Relaxed point defects in RbBiZnTe3 (Cmcm)

Each is one defect in a periodic cell, named by the atoms that it adds and removes. Nearby atoms may have rearranged, and its site needn't be the most stable one. Unless it was free, the lattice is the bulk crystal's, which may come from another functional.

Zn in place of one Te atom (Bi8Rb8Te23Zn9, charge -3, atomic moments summing to 0.4 μB), relaxed in r2SCAN+rVV10:
48
Lattice="-6.6713 7.921 0 -11.1188 -7.921 0 2.2238 7.921 11.755" pbc="T T T"
Bi -11.143 -7.862 0.025
Bi -8.858 0.073 0.012
Bi -4.45 -0.147 0.356
Te -8.874 -5.78 0.668
Te -11.131 2.145 0.651
Te -6.723 2.136 0.652
Te -2.171 2.132 0.655
Rb -11.155 -3.881 2.932
Te -13.35 -0.903 2.916
Te -9.011 -0.898 2.926
Zn -4.451 -0.892 2.917
Zn -6.522 0.479 2.933
Zn -15.497 0.731 2.931
Zn -11.201 0.737 2.915
Rb -4.431 3.97 2.943
Rb -13.305 4.227 2.925
Rb -8.915 4.169 2.925
Te -6.567 7.013 2.928
Zn -2.392 0.493 2.957
Te -15.538 2.134 5.202
Te -11.14 2.14 5.185
Te -6.742 2.145 5.194
Te -2.151 2.146 5.242
Bi -4.452 -0.142 5.475
Bi -8.877 0.062 5.835
Bi -6.701 7.987 5.838
Bi -2.217 7.937 5.934
Te -13.404 5.802 6.499
Te -8.877 5.81 6.494
Te -4.439 5.822 6.55
Te -0.008 5.815 6.567
Te -11.13 8.767 8.726
Te -8.895 0.9 8.809
Rb -11.139 3.835 8.801
Rb -6.657 3.827 8.764
Rb -2.24 3.824 8.808
Zn -13.316 7.176 8.763
Zn -8.925 7.186 8.753
Zn -4.408 7.178 8.84
Te -6.666 8.816 8.801
Rb -4.42 11.73 8.839
Zn -0.016 7.169 8.852
Te -2.208 8.756 8.869
Te -8.899 5.826 11.033
Te -13.328 5.826 11.056
Te -4.491 5.799 11.099
Te -6.626 13.722 11.117
Bi -11.109 7.949 11.661

Zn in place of one Rb atom (Bi8Rb7Te24Zn9, charge +1), loosely relaxed in r2SCAN+rVV10:
48
Lattice="-6.6713 7.921 0 -11.1188 -7.921 0 2.2238 7.921 11.755" pbc="T T T"
Bi -8.929 0.119 0.006
Te -8.762 -5.898 0.517
Te -11.166 2.153 0.6
Te -6.656 2.23 0.684
Te -1.692 2.339 1.082
Zn -15.47 0.677 2.803
Rb -13.498 4.123 2.842
Te -13.288 -0.909 2.94
Te -4.524 -0.91 2.899
Te -8.953 -0.832 2.93
Zn -11.148 0.826 2.907
Zn -6.758 0.816 2.927
Rb -8.927 4.095 2.898
Te -6.634 6.924 2.934
Zn -2.298 0.521 2.978
Rb -4.328 4.073 2.969
Zn -0.324 2.399 3.339
Te -15.972 2.342 4.833
Te -6.607 2.137 5.239
Te -11.153 2.233 5.172
Te -2.252 2.037 5.268
Bi -13.284 0.038 5.836
Bi -8.911 0.162 5.841
Bi -11.21 7.807 5.874
Bi -6.685 7.814 5.893
Te -11.219 -1.939 6.489
Te -13.464 5.832 6.497
Te -8.873 5.76 6.496
Te -4.385 5.862 6.562
Te -8.881 0.939 8.836
Rb -6.578 3.828 8.791
Rb -11.063 3.916 8.796
Rb -2.214 3.863 8.838
Zn -8.819 7.118 8.806
Zn -13.35 7.176 8.807
Zn -4.398 7.299 8.794
Zn -0.021 7.282 8.819
Te -11.07 8.755 8.785
Te -6.646 8.857 8.776
Te -2.215 8.97 8.802
Rb -4.527 11.846 8.844
Te -13.305 5.77 11.064
Te -8.719 5.793 11.08
Te -4.333 5.999 11.133
Te -6.715 13.841 11.09
Bi -11.046 7.866 11.71
Bi -2.278 8.012 11.741
Bi -15.458 7.883 11.752

Zn in place of one Bi atom (Bi7Rb8Te24Zn9, charge -1), relaxed in r2SCAN+rVV10:
48
Lattice="-6.6713 7.921 0 -11.1188 -7.921 0 2.2238 7.921 11.755" pbc="T T T"
Bi -4.328 -0.002 0.008
Zn -6.668 7.916 0.023
Te -9.126 -5.973 0.594
Te -1.997 1.938 0.63
Te -11.147 2.1 0.646
Te -6.651 2.097 0.647
Rb -13.434 4.042 2.817
Rb -4.361 4.002 2.8
Te -13.366 -0.9 2.93
Te -8.902 -0.869 2.945
Te -4.458 -0.931 2.939
Zn -2.149 0.65 2.929
Zn -15.669 0.677 2.908
Zn -11.133 0.744 2.93
Zn -6.679 0.742 2.929
Rb -8.912 4.043 2.9
Te -6.664 6.902 2.922
Rb -11.115 -3.807 2.964
Te -15.599 2.064 5.183
Te -2.189 2.062 5.188
Te -11.161 2.154 5.188
Te -6.624 2.152 5.19
Bi -6.677 7.798 5.807
Bi -13.342 0.006 5.875
Bi -4.45 0.005 5.876
Bi -8.894 0.138 5.946
Te -8.945 5.781 6.562
Te -4.405 5.782 6.561
Te -13.38 5.872 6.562
Te 0.029 5.865 6.569
Te -8.905 1.024 8.829
Rb -6.659 3.886 8.85
Zn -8.895 7.193 8.823
Zn -4.438 7.187 8.823
Zn -13.421 7.278 8.823
Zn 0.1 7.25 8.846
Te -6.669 8.803 8.799
Te -2.204 8.831 8.819
Te -11.114 8.862 8.812
Rb -4.456 11.738 8.785
Rb -11.204 3.926 8.946
Rb -2.138 3.891 8.927
Te -8.917 5.836 11.106
Te -4.427 5.826 11.104
Te -13.567 5.993 11.127
Te -6.443 13.895 11.156
Bi -11.238 7.932 11.741
Bi -6.671 7.925 11.752

Bi in place of one Rb atom (Bi9Rb7Te24Zn8, charge +2), loosely relaxed in r2SCAN+rVV10:
48
Lattice="-6.6713 7.921 0 -11.1188 -7.921 0 2.2238 7.921 11.755" pbc="T T T"
Bi -13.299 -0.068 0.036
Bi -8.849 0.12 0.072
Te -8.927 -5.595 0.748
Te -11.112 2.084 0.676
Te -6.719 2.11 0.677
Te -2.163 2.344 0.775
Bi -11.143 -3.779 1.788
Te -13.321 -0.966 2.915
Te -8.954 -1.011 2.93
Te -4.389 -0.812 2.921
Te -6.674 7.061 2.904
Zn -11.12 0.703 2.97
Zn -6.682 0.711 2.961
Zn -15.618 0.772 2.961
Zn -2.168 0.839 3.013
Rb -8.918 4.095 2.981
Rb -13.284 4.115 3.091
Rb -4.477 4.076 3.114
Te -11.11 2.048 5.234
Te -15.541 2.09 5.215
Te -6.736 2.07 5.214
Te -2.152 2.142 5.286
Bi -6.61 7.918 5.844
Bi -8.933 -0.103 5.883
Bi -4.459 0.079 5.863
Bi -2.21 7.889 5.894
Te -13.326 5.815 6.529
Te -8.916 5.803 6.496
Te -4.436 5.764 6.532
Te -0.006 5.755 6.541
Zn -8.878 7.435 8.484
Rb -11.174 3.818 8.711
Rb -6.664 3.837 8.695
Te -8.905 0.917 8.787
Rb -2.175 3.822 8.836
Zn -4.414 7.112 8.784
Zn -13.375 7.162 8.791
Zn -0.007 7.161 8.772
Te -11.127 8.809 8.844
Te -6.625 8.775 8.837
Te -2.243 8.803 8.793
Rb -4.442 11.768 8.804
Te -8.97 5.766 11.069
Te -4.378 5.813 11.142
Te -13.407 5.885 11.14
Te -6.632 13.818 11.143
Bi -8.912 0.024 11.716
Bi -2.328 7.818 11.723

Bi in place of one Rb atom (Bi9Rb7Te24Zn8, charge +1, atomic moments summing to 0.7 μB), loosely relaxed in r2SCAN+rVV10:
48
Lattice="-6.6713 7.921 0 -11.1188 -7.921 0 2.2238 7.921 11.755" pbc="T T T"
Bi -13.381 -0.007 0.052
Bi -8.893 0.065 0.061
Te -8.809 -5.799 0.67
Te -11.129 2.079 0.667
Te -6.717 2.102 0.678
Te -2.08 2.259 0.724
Bi -11.242 -3.654 1.801
Te -8.972 -0.986 2.943
Te -4.403 -0.831 2.939
Rb -8.922 4.099 2.942
Te -6.658 7.035 2.935
Te -13.352 -0.913 2.974
Zn -11.146 0.728 2.968
Zn -6.696 0.715 2.954
Zn -15.583 0.786 2.98
Zn -2.16 0.812 2.989
Rb -13.349 4.1 3.035
Rb -4.42 4.062 3.034
Te -15.608 2.143 5.24
Te -11.108 2.093 5.23
Te -6.723 2.084 5.207
Te -2.168 2.134 5.265
Bi -8.942 -0.079 5.895
Bi -13.369 0.057 5.889
Bi -4.459 0.078 5.864
Bi -6.632 7.927 5.86
Te -13.337 5.815 6.514
Te -8.918 5.817 6.51
Te -4.428 5.806 6.54
Te -0.045 5.807 6.537
Zn -8.907 7.385 8.571
Rb -11.137 3.828 8.747
Rb -6.641 3.815 8.686
Te -8.884 0.896 8.81
Rb -2.185 3.826 8.837
Zn -13.364 7.124 8.805
Zn -4.412 7.15 8.801
Zn -0.011 7.177 8.791
Te -6.65 8.782 8.849
Te -2.236 8.839 8.83
Rb -4.47 11.778 8.786
Te -11.137 8.799 8.859
Te -8.807 5.699 10.999
Te -13.368 5.784 11.109
Te -4.367 5.84 11.146
Te -6.653 13.799 11.131
Bi -2.306 7.849 11.739
Bi -15.512 7.902 11.74

Bi in place of one Zn atom (Bi9Rb8Te24Zn7, charge +2, atomic moments summing to 0.6 μB), relaxed in r2SCAN+rVV10:
48
Lattice="-6.6713 7.921 0 -11.1188 -7.921 0 2.2238 7.921 11.755" pbc="T T T"
Te -8.963 -5.763 0.62
Te -6.613 2.12 0.619
Te -11.067 2.183 0.567
Te -2.224 2.11 0.653
Rb -11.162 -3.758 2.93
Te -8.515 -1.002 2.936
Te -13.728 -0.94 2.931
Te -4.411 -0.909 2.936
Bi -11.092 0.522 2.934
Zn -2.237 0.761 2.937
Zn -15.765 0.912 2.933
Zn -6.507 0.862 2.937
Rb -13.284 3.957 2.941
Rb -4.513 3.982 2.943
Rb -8.829 4.104 2.937
Te -6.709 7.041 2.932
Te -2.231 2.111 5.222
Te -15.632 2.158 5.246
Te -6.615 2.112 5.261
Te -11.057 2.182 5.305
Bi -8.759 -0.059 5.923
Bi -11.068 7.906 5.878
Bi -6.71 7.927 5.88
Bi -2.348 7.913 5.916
Te -11.136 -2.057 6.43
Te -13.311 5.777 6.55
Te -4.459 5.819 6.507
Te -8.898 5.782 6.579
Rb -2.195 3.853 8.665
Te -8.891 0.882 8.802
Zn -13.323 7.178 8.817
Zn -4.425 7.17 8.808
Zn -0.011 7.158 8.762
Te -11.113 8.832 8.81
Te -6.671 8.796 8.823
Te -2.213 8.831 8.811
Rb -4.465 11.766 8.764
Rb -6.68 3.852 8.854
Zn -8.898 7.156 8.862
Rb -11.081 3.856 8.965
Te -6.667 13.704 11.043
Te -13.354 5.82 11.108
Te -4.406 5.777 11.082
Te -8.9 5.862 11.195
Bi -11.239 7.911 11.698
Bi -6.526 7.861 11.711
Bi -2.179 7.912 11.743
Bi 2.178 7.927 11.748
